Relaxed surfaces of GaPb5Cs6Br18 (P-1)

Miller indices refer to the conventional cell with roughly a = 11.5 Å, b = 14.1 Å, c = 16.3 Å, alpha = 71.5°, beta = 88.0°, gamma = 68.0°. A slab's termination, or an adsorbate's site, needn't be the most stable one. Unless it was free, the lattice is the bulk crystal's, which may come from another functional.

A (011) slab (36 Br, 12 Cs, 2 Ga and 10 Pb atoms), relaxed in r2SCAN+rVV10 with the first 30 atoms held:
60
Lattice="11.4765 0 0 4.9495 17.2212 0 0 0 26.0502" pbc="T T F"
Br 5.639 6.137 11.164
Br 0.184 0.236 11.478
Cs 2.961 2.643 11.539
Br 10.298 17.059 11.55
Cs 8.647 2.332 11.575
Br 10.679 5.426 11.553
Cs 2.613 8.184 11.602
Cs 8.55 8.426 11.615
Br 4.608 11.228 11.637
Cs 8.071 14.152 11.728
Cs 14.137 14.35 11.743
Br 11.163 12.149 11.81
Br 6.122 3.046 14.011
Br 2.454 5.213 13.988
Br 11.575 8.829 14.082
Br 7.955 10.961 14.115
Br 5.536 14.494 14.231
Br 13.418 16.795 14.265
Pb 5.308 5.861 14.43
Pb 5.589 0.145 14.512
Ga 11.327 0.145 14.512
Pb 11.046 5.843 14.49
Pb 5.082 11.668 14.534
Pb 10.82 11.65 14.594
Br 2.71 0.716 14.76
Br 10.592 3.017 14.793
Br 8.173 6.549 14.91
Br 4.553 8.682 14.942
Br 13.674 12.298 15.036
Br 10.006 14.465 15.013
Br 5.58 4.235 7.906
Br 4.486 8.133 8.17
Br 8.057 7.08 8.32
Br 2.818 0.899 8.409
Br 10.483 2.85 8.464
Br 9.856 14.502 8.466
Br 13.704 12.307 8.601
Pb 11.463 0.08 8.706
Pb 10.551 17.145 8.717
Pb 11.158 5.672 8.779
Ga 5.88 6.344 8.785
Pb 5.093 11.519 8.872
Pb 10.931 11.603 9.016
Br 5.517 14.285 9.184
Br 13.459 16.715 9.156
Br 2.311 5.307 9.307
Br 11.419 8.77 9.345
Br 7.946 11.169 9.506
Cs 8.049 3.147 17.102
Cs 2.049 3.181 17.087
Br 5.077 5.417 17.202
Cs 13.391 9.116 17.191
Cs 7.701 9.157 17.202
Cs 7.337 15.126 17.221
Cs 13.308 15.001 17.26
Br 5.738 0.381 17.438
Br 11.344 6.087 17.392
Br 5.378 11.91 17.442
Br 11.087 0.187 17.458
Br 10.578 11.286 17.535

A (-212) slab (108 Br, 36 Cs, 6 Ga and 30 Pb atoms), relaxed in r2SCAN+rVV10 with the first 64 atoms held:
180
Lattice="20.1768 0 0 0.1872 27.8223 0 0 0 28.5105" pbc="T T F"
Br 19.084 1.262 12.114
Br 18.519 8.699 12.092
Br 8.454 7.364 12.315
Br 7.889 14.802 12.293
Br 8.581 1.648 12.365
Br 1.773 12.315 12.369
Br 14.714 23.82 12.434
Br 15.16 2.862 12.48
Br 15.258 11.128 12.545
Br 15.277 17.146 12.512
Br 1.953 20.332 12.476
Br 1.095 5.443 12.574
Br 8.587 21.471 12.587
Br 1.605 26.428 12.722
Br 1.706 16.292 13.43
Br 15.09 7.075 13.493
Br 8.383 25.61 13.627
Cs 18.073 4.565 13.947
Br 4.424 7.24 14.008
Cs 4.771 13.73 13.977
Cs 11.435 23.361 13.951
Cs 14.787 27.379 14.049
Cs 8.066 18.196 14.088
Cs 1.344 9.157 14.181
Pb 6.751 9.173 14.215
Br 11.373 16.65 14.173
Pb 3.532 18.487 14.212
Pb 17.035 23.23 14.203
Br 18.49 26.102 14.158
Ga 0 0 14.255
Ga 10.088 0 14.255
Pb 3.329 4.592 14.307
Pb 13.482 4.586 14.255
Pb 16.832 9.336 14.298
Br 8.991 11.172 14.338
Pb 0.094 13.911 14.255
Pb 10.182 13.911 14.255
Pb 13.613 18.649 14.296
Cs 19.02 18.665 14.33
Pb 6.882 23.236 14.256
Br 1.874 1.721 14.352
Cs 12.298 9.626 14.422
Cs 5.577 0.443 14.461
Cs 15.593 14.092 14.534
Br 15.94 20.582 14.502
Cs 8.929 4.462 14.56
Cs 2.291 23.257 14.563
Br 11.98 2.213 14.884
Br 5.274 20.747 15.017
Br 18.658 11.53 15.081
Br 18.759 1.394 15.788
Br 11.777 6.351 15.924
Br 19.269 22.379 15.936
Br 18.411 7.49 16.035
Br 5.087 10.676 15.998
Br 5.106 16.695 15.965
Br 5.204 24.96 16.03
Br 5.65 4.002 16.077
Br 18.591 15.507 16.142
Br 11.783 26.174 16.145
Br 12.475 13.02 16.217
Br 11.91 20.458 16.195
Br 1.845 19.123 16.418
Br 1.28 26.561 16.396
Br 1.092 12.601 8.379
Br 8.924 0.685 8.543
Br 7.519 15.289 8.494
Br 15.304 17.707 8.47
Br 14.542 3.322 8.57
Br 8.14 8.684 8.602
Br 2.225 18.938 8.727
Br 7.775 22.2 8.677
Br 1.343 27.299 8.713
Br 2.316 5.28 8.775
Br 15.74 9.801 8.776
Br 16.034 23.632 8.804
Ga 17.174 16.117 9.115
Br 8.265 4.713 9.239
Br 1.779 23.273 9.495
Br 15.311 13.906 9.649
Pb 7.068 2.175 10.042
Cs 14.636 6.641 10.034
Pb 9.926 6.992 9.963
Pb 13.878 11.436 10.036
Pb 3.26 11.799 9.977
Cs 1.032 15.794 9.966
Cs 4.742 21.055 10.044
Pb 13.955 25.108 10.017
Pb 16.649 2.375 10.095
Pb 0.392 6.736 10.12
Pb 0.35 20.545 10.058
Pb 9.923 21.028 10.081
Br 11.274 23.443 10.128
Cs 8.248 25.487 10.155
Pb 3.094 25.749 10.244
Br 17.88 4.972 10.322
Cs 5.336 6.967 10.328
Cs 18.376 11.792 10.297
Br 4.339 14.339 10.377
Cs 12.683 16.318 10.423
Cs 18.829 25.479 10.364
Cs 11.748 1.952 10.452
Ga 7.489 16.362 10.5
Br 15.712 27.343 10.508
Br 2.204 8.831 10.637
Cs 8.858 11.43 10.635
Cs 2.094 2.275 10.691
Br 9.358 17.79 10.664
Br 18.753 18.408 10.692
Cs 15.736 20.503 10.696
Br 5.277 27.748 10.7
Br 11.893 9.203 10.815
Br 5.666 17.649 11.232
Br 11.722 5.188 11.935
Br 5.632 10.642 11.899
Br 12.309 19.955 11.86
Br 11.873 13.105 11.998
Br 18.746 22.264 12.029
Br 4.98 23.957 12.048
Br 11.968 26.608 12.003
Br 5.138 3.716 12.11
Br 18.369 14.756 12.169
Br 1.995 13.066 16.342
Br 15.226 24.106 16.401
Br 8.396 1.215 16.507
Br 15.384 3.865 16.463
Br 1.618 5.558 16.482
Br 8.491 14.717 16.512
Br 14.732 17.181 16.612
Br 8.642 22.635 16.576
Br 8.055 7.867 16.65
Br 14.698 10.173 17.278
Br 8.471 18.62 17.696
Br 15.087 0.074 17.811
Cs 4.628 7.32 17.815
Br 1.611 9.414 17.819
Br 11.006 10.033 17.846
Cs 18.27 25.547 17.819
Cs 11.506 16.393 17.875
Br 18.16 18.991 17.874
Br 4.652 0.479 18.002
Ga 12.875 11.46 18.011
Cs 1.535 2.343 18.146
Cs 7.681 11.504 18.087
Br 16.025 13.484 18.134
Cs 8.616 25.871 18.058
Cs 1.988 16.031 18.214
Cs 15.028 20.855 18.182
Br 2.484 22.851 18.188
Pb 17.27 2.073 18.266
Cs 12.116 2.336 18.356
Br 9.09 4.379 18.383
Pb 10.441 6.794 18.429
Pb 19.972 21.086 18.391
Pb 3.715 25.447 18.416
Pb 6.409 2.714 18.493
Cs 15.622 6.767 18.466
Pb 20.014 7.277 18.453
Cs 19.332 12.028 18.545
Pb 17.104 16.023 18.533
Pb 6.486 16.386 18.474
Pb 10.438 20.83 18.548
Cs 5.728 21.181 18.477
Pb 13.296 25.647 18.468
Br 5.053 13.916 18.861
Br 18.585 4.549 19.015
Br 12.099 23.109 19.271
Ga 3.19 11.705 19.396
Br 4.33 4.19 19.707
Br 4.624 18.021 19.735
Br 18.048 22.543 19.735
Br 19.021 0.523 19.797
Br 12.589 5.623 19.834
Br 18.139 8.884 19.784
Br 12.224 19.138 19.908
Br 5.822 24.5 19.941
Br 5.06 10.115 20.04
Br 12.845 12.533 20.016
Br 11.44 27.137 19.967
Br 19.272 15.222 20.132

A (011) slab (36 Br, 12 Cs, 2 Ga and 10 Pb atoms), relaxed in r2SCAN+rVV10 with the first 12 atoms held:
60
Lattice="11.4765 0 0 4.9495 17.2212 0 0 0 28.11" pbc="T T F"
Br 5.639 6.137 13.599
Br 0.184 0.236 13.913
Cs 8.647 2.332 14.01
Cs 2.961 2.643 13.975
Br 10.679 5.426 13.988
Cs 2.613 8.184 14.037
Br 10.298 17.059 13.985
Cs 8.55 8.426 14.05
Br 4.608 11.228 14.073
Br 11.163 12.149 14.245
Cs 8.071 14.152 14.163
Cs 14.137 14.35 14.178
Br 11.793 6.001 8.159
Br 10.762 10.971 8.263
Cs 2.472 3.384 8.739
Cs 13.627 8.899 8.811
Br 4.989 5.843 9.175
Br 10.738 2.793 10.715
Br 2.808 0.697 10.912
Br 8.088 6.666 10.874
Pb 10.89 11.532 10.934
Br 13.801 12.095 10.922
Br 9.816 14.465 10.896
Pb 11.166 5.731 10.96
Pb 5.253 11.482 11.147
Pb 16.35 17.147 11.115
Br 4.738 8.742 11.209
Pb 10.601 17.073 11.192
Ga 6.041 5.602 11.262
Br 6.143 3.224 11.474
Br 13.482 16.658 11.619
Br 2.394 5.345 11.721
Br 11.42 8.701 11.689
Br 5.503 14.406 11.807
Br 8.007 11.182 11.992
Br 13.427 16.909 16.435
Br 2.56 5.32 16.463
Br 11.54 8.665 16.49
Br 8.06 11.144 16.451
Br 6.033 2.857 16.574
Ga 11.482 0.027 16.803
Pb 5.192 11.486 16.84
Br 5.23 14.352 16.799
Br 2.745 0.378 16.89
Pb 5.527 5.744 16.898
Pb 11.059 5.669 16.903
Br 4.822 8.56 16.894
Pb 10.94 11.527 16.933
Br 10.773 2.789 17.1
Pb 10.645 17.17 17.219
Br 8.277 6.567 17.425
Br 10.476 14.282 17.911
Br 13.841 11.621 18.09
Cs 2.582 3.003 19.176
Cs 2.31 8.025 19.246
Cs 13.764 14.969 19.244
Cs 8.224 3.605 19.511
Br 5.058 5.523 19.698
Br 11.492 5.417 19.93
Br 6.407 0.511 19.96

A (101) slab (72 Br, 24 Cs, 4 Ga and 20 Pb atoms), relaxed in r2SCAN+rVV10 with the first 55 atoms held:
120
Lattice="14.0993 0 0 0.7068 19.6729 0 0 0 32.5723" pbc="T T F"
Br 3.198 5.078 12.723
Br 8.62 8.788 12.723
Br 12.88 2.181 12.806
Br 12.675 11.599 12.794
Br 4.141 15.073 12.829
Br 8.093 18.105 12.78
Cs 9.083 1.769 13.9
Cs 4.966 8.178 13.91
Cs 14.478 14.783 13.856
Br 7.073 5.186 14.259
Pb 9.625 6.486 14.321
Br 12.485 7.751 14.269
Ga 4.729 3.233 14.401
Pb 14.449 9.812 14.398
Br 2.809 12.004 14.388
Ga 5.083 13.07 14.401
Br 7.356 14.135 14.414
Pb 9.816 16.328 14.403
Br 2.386 1.28 14.542
Br 11.779 18.388 14.532
Pb 14.639 19.653 14.481
Cs 0.376 4.697 14.901
Cs 9.787 11.356 14.945
Cs 5.199 17.961 14.891
Br 10.678 4.285 15.995
Br 2.072 8.034 16.022
Br 6.024 11.066 15.972
Br 11.589 14.54 16.007
Br 6.26 1.389 16.078
Br 1.545 17.351 16.078
Br 4.498 14.395 16.494
Br 8.973 8.038 16.81
Br 3.588 4.356 16.912
Br 13.146 10.764 16.885
Br 8.614 17.294 16.93
Br 13.351 1.46 17.063
Cs 7.274 4.642 17.884
Cs 2.754 11.231 17.985
Cs 12.196 17.844 18.153
Br 9.585 1.277 18.55
Br 13.838 5.37 18.463
Pb 2.496 6.465 18.537
Br 5.236 7.659 18.55
Pb 2.798 16.241 18.512
Pb 11.743 3.295 18.593
Pb 7.271 9.768 18.553
Br 9.305 11.877 18.555
Pb 12.046 13.07 18.568
Br 0.703 14.166 18.642
Br 4.956 18.258 18.555
Pb 7.624 19.604 18.553
Cs 2.345 1.692 18.952
Cs 11.788 8.304 19.12
Cs 7.268 14.894 19.221
Br 1.19 18.076 20.042
Br 3.907 4.125 8.865
Br 8.897 7.688 8.884
Br 13.609 10.694 8.882
Br 4.598 14.131 8.863
Br 9.164 17.279 8.95
Br 13.553 0.949 8.983
Pb 12.036 2.968 10.175
Pb 2.615 6.218 10.203
Pb 7.53 9.64 10.217
Br 9.532 11.762 10.164
Pb 12.275 12.77 10.188
Pb 7.757 19.392 10.207
Br 5.048 8.03 10.337
Cs 2.751 11.414 10.325
Br 0.649 14.417 10.315
Pb 3.142 16.044 10.272
Br 5.065 18.198 10.289
Br 9.55 1.324 10.39
Cs 6.997 4.893 10.513
Br 14.047 5.074 10.456
Cs 12.313 18.021 10.509
Cs 11.986 8.146 10.746
Cs 7.499 14.798 10.833
Cs 2.356 1.662 10.958
Br 10.307 4.999 11.901
Br 1.502 8.592 12.016
Br 5.851 1.878 12.073
Br 11.069 15.058 12.062
Br 1.419 18.021 12.189
Br 5.739 11.738 12.371
Br 6.166 2.302 20.432
Br 5.621 11.629 20.396
Br 10.959 15.089 20.37
Br 1.121 8.514 20.48
Br 9.882 4.994 20.584
Br 8.409 8.55 20.8
Br 8.524 18.018 20.803
Br 13.023 2.037 20.946
Br 12.688 11.365 20.938
Br 3.913 15.065 20.931
Br 3.37 4.992 20.955
Cs 9.528 1.155 22.19
Cs 4.841 8.3 22.176
Cs 14.313 14.675 22.205
Cs 14.23 5.119 22.354
Cs 9.429 11.637 22.392
Br 2.845 1.418 22.592
Br 2.284 11.524 22.672
Cs 5.502 17.895 22.658
Br 12.459 17.983 22.711
Pb 0.857 19.21 22.693
Br 7.399 14.576 22.826
Pb 5.095 3.066 22.908
Ga 9.938 5.691 22.867
Pb 14.401 9.626 22.947
Pb 5.116 12.87 22.948
Br 11.329 7.59 22.954
Ga 10.168 15.951 23.162
Br 7.746 5.885 23.589
Br 2.193 17.16 23.978
Br 11.033 4.021 24.075
Br 6.533 1.079 24.19
Br 1.864 7.67 24.212
Br 6.43 10.775 24.21
Br 11.454 13.96 24.178

A (210) slab (72 Br, 24 Cs, 4 Ga and 20 Pb atoms), relaxed in r2SCAN+rVV10 with the first 35 atoms held:
120
Lattice="16.2973 0 0 7.8033 24.6563 0 0 0 27.7228" pbc="T T F"
Br 6.374 2.73 11.814
Br 6.262 10.708 11.781
Br 14.421 2.389 11.933
Br 14.448 14.575 11.92
Br 6.08 18.628 11.866
Br 14.176 18.932 12
Br 22.807 22.948 12.024
Br 10.424 2.937 12.104
Br 10.035 19.426 12.144
Br 6.825 6.714 12.176
Br 18.279 11.288 12.163
Cs 16.331 21.31 13.801
Cs 16.528 4.656 13.922
Cs 8.292 12.797 14.038
Cs 12.297 0.273 14.104
Cs 4.163 8.843 14.137
Cs 12.127 16.81 14.132
Br 11.988 12.969 14.168
Br 9.316 9.056 14.338
Br 17.289 17.492 14.342
Br 12.555 22.164 14.33
Br 8.452 0.19 14.387
Br 3.786 4.815 14.399
Br 12.871 5.634 14.357
Br 16.528 8.237 14.38
Br 4.649 13.68 14.351
Br 8.35 16.362 14.407
Br 19.913 21.035 14.395
Br 1.113 0.902 14.569
Cs 8.939 5.028 14.6
Cs 17.101 13.598 14.633
Cs 8.778 21.717 14.606
Cs 4.809 1.074 14.699
Cs 12.871 9.214 14.815
Cs 20.871 17.217 14.937
Cs 17.577 5.695 8.432
Br 15.973 0.284 8.543
Br 8.641 1.217 8.517
Br 12.165 4.556 8.535
Br 4.898 4.698 8.518
Br 8.756 8.632 8.497
Br 16.328 9.393 8.491
Br 20.4 13.13 8.482
Br 12.353 20.67 8.498
Br 21.044 20.83 8.512
Br 15.943 16.963 8.565
Br 8.521 17.593 8.584
Cs 7.647 12.106 8.676
Br 12.967 13.101 8.831
Cs 16.166 20.924 8.769
Cs 12.63 8.892 9.048
Cs 20.873 17.005 9.024
Cs 4.977 1.027 9.05
Cs 12.333 0.971 9.09
Cs 12.355 17.134 9.069
Cs 16.7 13.023 9.262
Cs 8.326 21.18 9.25
Cs 8.564 4.783 9.38
Br 2.13 3.121 10.913
Br 15.063 6.477 10.875
Br 6.76 14.657 10.961
Br 18.264 19.151 10.956
Br 14.549 23.094 10.976
Br 10.564 23.559 11.037
Br 2.683 7.458 11.116
Br 10.569 11.364 11.068
Br 18.54 23.149 11.097
Pb 0.368 0.651 11.214
Ga 12.551 12.981 11.221
Ga 8.61 0.738 11.251
Pb 16.579 8.991 11.337
Br 10.863 14.843 11.318
Pb 20.565 21.083 11.31
Pb 12.364 21.247 11.332
Pb 12.609 4.714 11.367
Pb 4.526 4.886 11.382
Pb 8.577 8.863 11.365
Pb 4.328 12.986 11.43
Br 18.736 15.264 11.415
Pb 16.373 17.017 11.41
Pb 8.423 17.064 11.42
Br 10.859 7.064 11.531
Br 14.069 11.057 11.727
Br 14.535 15.484 16.347
Br 10.701 19.222 16.341
Br 22.478 23.716 16.336
Br 11.037 2.573 16.439
Br 18.877 10.917 16.529
Br 15.024 11.432 16.499
Br 6.693 19.599 16.541
Br 6.457 7.297 16.556
Br 14.756 19.768 16.628
Ga 0.219 0.528 16.739
Br 6.948 3.134 16.738
Br 6.928 11.229 16.923
Pb 12.644 13.178 16.926
Pb 8.69 0.696 17.108
Pb 12.779 4.918 17.098
Pb 16.693 9.043 17.09
Pb 8.774 9.057 17.091
Ga 4.581 13.366 17.143
Pb 8.492 17.223 17.116
Pb 16.712 17.298 17.104
Pb 20.504 21.218 17.146
Pb 12.585 21.417 17.057
Pb 4.524 4.77 17.169
Br 18.086 22.856 17.169
Br 10.442 15.042 17.29
Br 18.545 15.158 17.398
Br 3.03 2.528 17.536
Br 15.576 2.5 17.503
Br 10.488 6.418 17.53
Br 2.423 6.944 17.632
Br 11.125 10.781 17.585
Br 13.966 23.938 17.638
Br 14.312 7.339 17.673
Br 6.255 15.509 17.651
Br 19.195 18.868 17.841
Br 9.505 23.817 17.882
Cs 4.656 9.4 18.861

A (01-2) slab (72 Br, 24 Cs, 4 Ga and 20 Pb atoms), relaxed in r2SCAN+rVV10 with the first 35 atoms held:
120
Lattice="11.4765 0 0 0.298 34.9637 0 0 0 27.749" pbc="T T F"
Br 6.582 32.218 11.724
Br 6.364 9.221 11.887
Br 0.768 2.997 11.981
Br 0.798 14.567 12.043
Br 8.749 12.029 12.105
Br 8.878 0.538 12.189
Br 6.512 20.227 12.153
Br 9.108 28.932 12.176
Br 8.898 5.472 12.268
Br 9.023 16.999 12.275
Br 9.066 23.651 12.299
Cs 3.569 32.103 13.819
Cs 3.337 8.766 13.93
Br 5.571 11.969 14.083
Cs 9.359 32.136 14.131
Cs 9.274 8.751 14.172
Cs 3.42 20.292 14.157
Br 1.007 23.001 14.341
Br 5.354 0.437 14.417
Br 5.277 5.422 14.4
Br 5.355 17.005 14.443
Cs 9.486 20.276 14.354
Br 0.746 11.265 14.538
Br 0.885 17.787 14.478
Br 5.514 28.879 14.477
Br 1.044 29.661 14.512
Br 0.823 6.28 14.555
Br 5.391 23.665 14.614
Cs 8.389 26.39 14.601
Cs 8.303 2.952 14.783
Cs 8.516 14.53 14.825
Cs 2.979 26.373 14.798
Br 0.827 34.697 14.872
Cs 2.763 2.936 15.025
Cs 2.829 14.563 15.136
Br 6.094 5.805 8.54
Br 11.221 23.493 8.524
Br 6.525 29.097 8.538
Br 0.088 5.223 8.626
Br 0.347 12.323 8.599
Br 11.467 17.164 8.639
Br 11.541 28.863 8.597
Br 6.917 34.745 8.562
Br 11.343 0.527 8.711
Br 6.698 17.669 8.689
Cs 4.169 20.405 8.805
Br 6.78 23.028 8.77
Cs 4.308 31.987 8.767
Cs 3.696 8.855 8.905
Cs 2.977 3.097 9.107
Cs 9.204 20.315 9.112
Cs 3.315 26.563 9.136
Cs 9.065 31.673 9.095
Br 6.357 11.612 9.193
Cs 3.051 14.591 9.23
Cs 8.76 3.023 9.303
Cs 9.04 14.602 9.395
Cs 8.991 26.314 9.459
Br 3.327 23.176 10.765
Br 3.452 34.721 10.859
Br 0.147 8.8 10.984
Br 3.331 17.798 10.985
Br 3.381 29.543 11.094
Br 3.176 6.243 11.186
Br 3.275 11.446 11.266
Pb 0.403 23.375 11.291
Br 0.303 32.166 11.347
Pb 6.075 0.098 11.388
Pb 0.254 0.159 11.437
Br 5.743 3.151 11.423
Pb 0.23 5.871 11.38
Pb 6.111 5.977 11.37
Pb 0.436 11.671 11.363
Br 0.357 20.414 11.442
Ga 6.263 29.138 11.409
Pb 0.466 29.183 11.434
Br 5.886 14.237 11.507
Pb 0.428 17.433 11.539
Br 5.977 26.19 11.525
Ga 6.396 11.718 11.612
Pb 6.221 17.392 11.556
Pb 6.22 23.335 11.581
Br 0.805 26.267 11.766
Br 6.014 8.695 16.209
Br 8.808 34.67 16.45
Br 8.767 5.982 16.47
Br 8.872 11.405 16.457
Br 8.875 29.587 16.545
Br 8.708 17.635 16.563
Br 8.854 23.044 16.649
Br 11.338 26.536 16.684
Br 5.397 32.101 16.815
Pb 5.995 11.474 16.981
Br 11.363 14.514 17.036
Br 5.779 20.388 17.031
Pb 0.385 23.399 17.047
Pb 5.839 5.825 17.137
Ga 0.561 0.202 17.215
Ga 0.337 17.437 17.235
Pb 5.82 17.366 17.212
Pb 0.323 29.242 17.19
Pb 5.932 29.232 17.206
Pb 6.191 34.915 17.163
Pb 0.166 5.894 17.268
Pb 0.225 11.657 17.284
Pb 5.878 23.465 17.346
Br 10.992 2.305 17.424
Br 6.047 14.425 17.381
Br 0.598 20.598 17.383
Br 6.045 2.942 17.513
Br 3.148 11.656 17.486
Br 6.496 26.273 17.597
Br 0.172 8.613 17.701
Br 2.991 17.121 17.743
Br 2.996 5.419 17.8
Br 3.094 24.131 17.85
Br 3.095 28.541 17.795
Br 2.768 0.681 17.866
Br 11.649 33.288 18.355
Cs 8.915 20.219 18.85

A (10-1) slab (72 Br, 24 Cs, 4 Ga and 20 Pb atoms), relaxed in r2SCAN+rVV10 with the first 71 atoms held:
120
Lattice="14.0993 0 0 -4.6407 17.8224 0 0 0 36.1022" pbc="T T F"
Br -0.138 17.411 12.506
Br 7.913 2.226 12.559
Br 4.862 10.265 12.781
Br -2.337 11.001 13.064
Br 1.349 12.737 13.436
Cs 4.259 3.111 13.558
Pb 6.564 8.014 13.761
Pb -2.806 16.925 13.761
Cs 8.868 12.916 13.964
Br 11.779 3.29 14.086
Br 1.365 5.026 14.459
Br 8.266 5.762 14.742
Br 5.214 13.801 14.964
Br 8.626 16.439 15.017
Pb 8.918 2.879 15.284
Cs 11.081 8.011 15.331
Br 0.688 9.206 15.294
Pb -0.615 11.869 15.309
Br -1.816 14.575 15.325
Cs 1.766 15.914 15.257
Br 4.529 7.246 15.725
Br 4.859 17.759 15.726
Br 7.811 9.947 15.907
Br 2.491 0.88 16.017
Br 6.366 2.35 16.473
Cs 4.048 10.799 16.55
Pb 1.789 6.801 16.833
Pb 6.467 15.666 16.881
Cs -0.331 2.771 17.162
Br 11.025 11.083 17.356
Br 1.159 12.715 17.557
Br -0.968 6.334 17.827
Br 9.971 3.641 17.943
Br 8.167 13.116 17.869
Br 2.881 4.521 18.209
Ga 4.023 1.774 18.344
Cs 6.567 5.531 18.296
Ga 8.752 10.685 18.344
Cs -3.162 15.839 18.393
Br 0.523 16.848 18.48
Br 7.533 17.728 18.746
Br 9.337 8.253 18.82
Br 4.373 15.035 18.862
Br 2.245 8.655 19.132
Br 6.478 10.286 19.333
Cs 8.376 0.776 19.527
Pb 11.036 5.703 19.808
Pb 1.615 14.568 19.856
Cs -0.644 10.571 20.139
Br 1.679 1.197 20.216
Br 5.554 2.668 20.672
Br 9.693 11.422 20.781
Br 12.644 3.611 20.963
Br -1.125 14.124 20.964
Pb 13.226 0.668 21.405
Cs 1.638 5.456 21.432
Br 5.221 6.795 21.364
Pb 4.019 9.5 21.38
Br 2.716 12.164 21.395
Cs 6.423 13.358 21.358
Br 8.878 4.931 21.672
Br -1.81 7.568 21.725
Br 9.238 15.607 21.947
Br 2.039 16.344 22.23
Br 10.366 0.257 22.603
Cs 8.635 8.453 22.724
Pb 6.21 4.445 22.928
Pb -3.16 13.356 22.928
Cs 3.786 0.436 23.131
Br 2.055 8.633 23.252
Br 5.741 10.368 23.625
Br 5.993 5.675 8.026
Br 0.279 16.429 8.675
Br 3.97 8.68 9.192
Cs 1.916 0.433 9.255
Ga 4.385 6.397 9.494
Br 10.355 11.851 9.454
Br 2.293 5.367 9.61
Cs 6.988 10.707 9.652
Br 4.69 2.518 9.952
Br 0.158 10.406 9.999
Br 11.948 2.954 10.095
Pb 6.331 0.327 10.428
Pb -2.45 9.605 10.554
Cs -0.905 13.782 10.803
Cs 9.249 5.144 11.143
Br 6.756 13.886 11.173
Br -3.92 15.565 11.398
Br 5.316 6.095 11.716
Br 8.77 8.693 11.901
Br 3.537 16.061 12.044
Pb -0.495 4.168 12.101
Br -1.702 6.901 12.096
Cs 1.86 8.117 12.205
Pb 4.257 13.337 12.302
Cs 6.763 17.808 12.251
Br 0.923 1.588 12.404
Br -1.403 10.948 23.785
Br -0.663 5.064 24.116
Br 0.339 1.446 24.171
Br 3.396 4.322 24.419
Cs 1.287 13.319 24.428
Br 6.975 1.997 24.468
Pb -0.795 8.113 24.478
Br 8.631 12.643 24.64
Br 5.027 14.451 24.608
Pb 3.923 17.26 24.589
Cs 10.276 3.553 24.683
Br -1.985 15.157 24.837
Br 7.322 5.993 25.276
Cs 8.422 16.159 25.4
Br 10.726 7.526 25.573
Cs 4.258 7.788 25.933
Pb 1.06 4.008 25.959
Pb 5.957 11.905 26.022
Br 10.374 0.455 26.529
Br 3.289 11.192 26.607
Br 1.021 6.688 26.937
Br 7.26 9.452 27.132
Ga 8.631 7.176 27.418

A (11-1) slab (72 Br, 24 Cs, 4 Ga and 20 Pb atoms), relaxed in r2SCAN+rVV10 with the first 51 atoms held:
120
Lattice="14.3912 0 0 -0.2254 20.1755 0 0 0 31.6697" pbc="T T F"
Br 0.038 4.981 13.166
Br 9.434 11.733 13.17
Br 4.559 18.456 13.38
Cs 11.972 17.993 13.461
Pb 11.987 3.414 13.703
Cs 2.584 11.305 13.671
Pb 11.826 13.437 13.725
Cs 7.486 4.668 13.779
Pb 2.361 6.712 13.812
Pb 7.094 10.075 13.768
Cs 6.701 15.482 13.757
Pb 2.201 16.735 13.834
Pb 6.981 20.162 13.768
Cs 11.604 8.844 13.866
Cs 2.215 2.157 14.076
Br 9.628 1.694 14.157
Br 4.753 8.417 14.367
Br 14.149 15.168 14.37
Br 5.554 1.846 15.346
Br 10.92 5.637 15.329
Br 0.517 8.543 15.287
Br 9.941 15.183 15.264
Br 0.967 19.042 15.255
Br 5.851 12.354 15.547
Br 13.114 2.333 16.123
Br 3.069 5.218 16.168
Br 8.455 8.899 16.154
Br 12.483 11.836 16.249
Br 7.526 18.556 16.233
Br 3.666 15.296 16.313
Br 11.55 18.462 17.106
Br 2.644 11.992 17.336
Br 7.335 4.982 17.439
Cs 9.147 12.213 17.521
Cs 4.193 19.005 17.463
Pb 14.318 0.019 17.669
Ga 4.774 3.345 17.735
Cs 14.221 5.425 17.674
Ga 4.661 13.433 17.735
Pb 9.353 16.75 17.704
Cs 9.718 1.265 17.796
Pb 9.621 6.671 17.8
Pb -0.03 10.115 17.765
Cs 0.176 14.652 17.949
Br 2.213 1.709 18.031
Cs 5.129 7.861 18.007
Br 6.679 14.873 18.133
Br 12.164 8.404 18.363
Br 1.797 8.309 19.237
Br 5.656 11.57 19.156
Br 11.231 15.03 19.221
Br 12.884 2.016 8.26
Br 2.96 15.84 8.309
Br 7.826 19.136 8.274
Br 3.02 5.516 8.371
Br 12.371 12.245 8.437
Br 7.898 9.51 8.707
Br 7.866 5.775 9.019
Br 2 11.619 9.342
Ga 9.098 17.2 9.396
Pb 13.959 10.275 9.632
Pb 4.329 13.805 9.575
Pb 14.271 0.072 9.67
Pb 4.654 3.63 9.683
Cs 14.032 5.047 9.7
Br 11.218 7.971 9.694
Br 11.923 18.423 9.684
Ga 8.901 7.697 9.786
Cs 9.058 12.843 9.754
Cs 4.671 18.73 9.856
Cs 4.588 8.286 10.045
Cs -0.057 14.834 10.029
Br 6.549 15.457 10.129
Cs 9.959 1.215 10.283
Br 2.566 1.912 10.307
Br 6.505 1.72 11.396
Br 10.648 4.599 11.416
Br 1.289 8.246 11.356
Br 5.736 11.425 11.521
Br 11.117 15.062 11.509
Br 1.105 17.913 11.505
Br 8.568 18.251 12.03
Br 4.364 5.101 12.074
Br 8.328 7.804 12.125
Br 3.216 14.448 12.097
Br 13.411 1.105 12.163
Br 13.603 11.484 12.159
Br 1.089 17.899 19.219
Br 10.942 4.402 19.272
Br 6.409 1.384 19.385
Br 3.566 14.473 19.796
Br 13.199 1.265 20.106
Br 3.877 5.023 20.108
Br 8.3 8.119 20.08
Br 13.481 11.68 20.102
Br 8.713 18.315 20.1
Br 4.72 18.321 21.046
Br 9.285 12.115 21.143
Cs 7.309 4.66 21.234
Br -0.047 5.1 21.283
Cs 12.14 18.195 21.288
Cs 2.421 11.495 21.444
Cs 2.298 2.021 21.522
Cs 7.004 15.356 21.63
Pb 6.8 10.55 21.667
Pb 2.182 17.022 21.691
Pb 7.04 0.182 21.82
Br 9.558 1.715 21.799
Pb 2.159 6.978 21.765
Cs 11.604 8.823 21.797
Pb 11.689 13.77 21.76
Br -0.098 15.111 21.811
Pb 11.795 3.606 21.851
Br 4.689 8.595 21.859
Br 10.339 5.697 23.001
Br 0.913 19.072 23.01
Br 0.535 8.939 23.057
Br 10.266 15.737 23.13
Br 5.511 2.111 23.151
Br 5.487 12.486 23.172
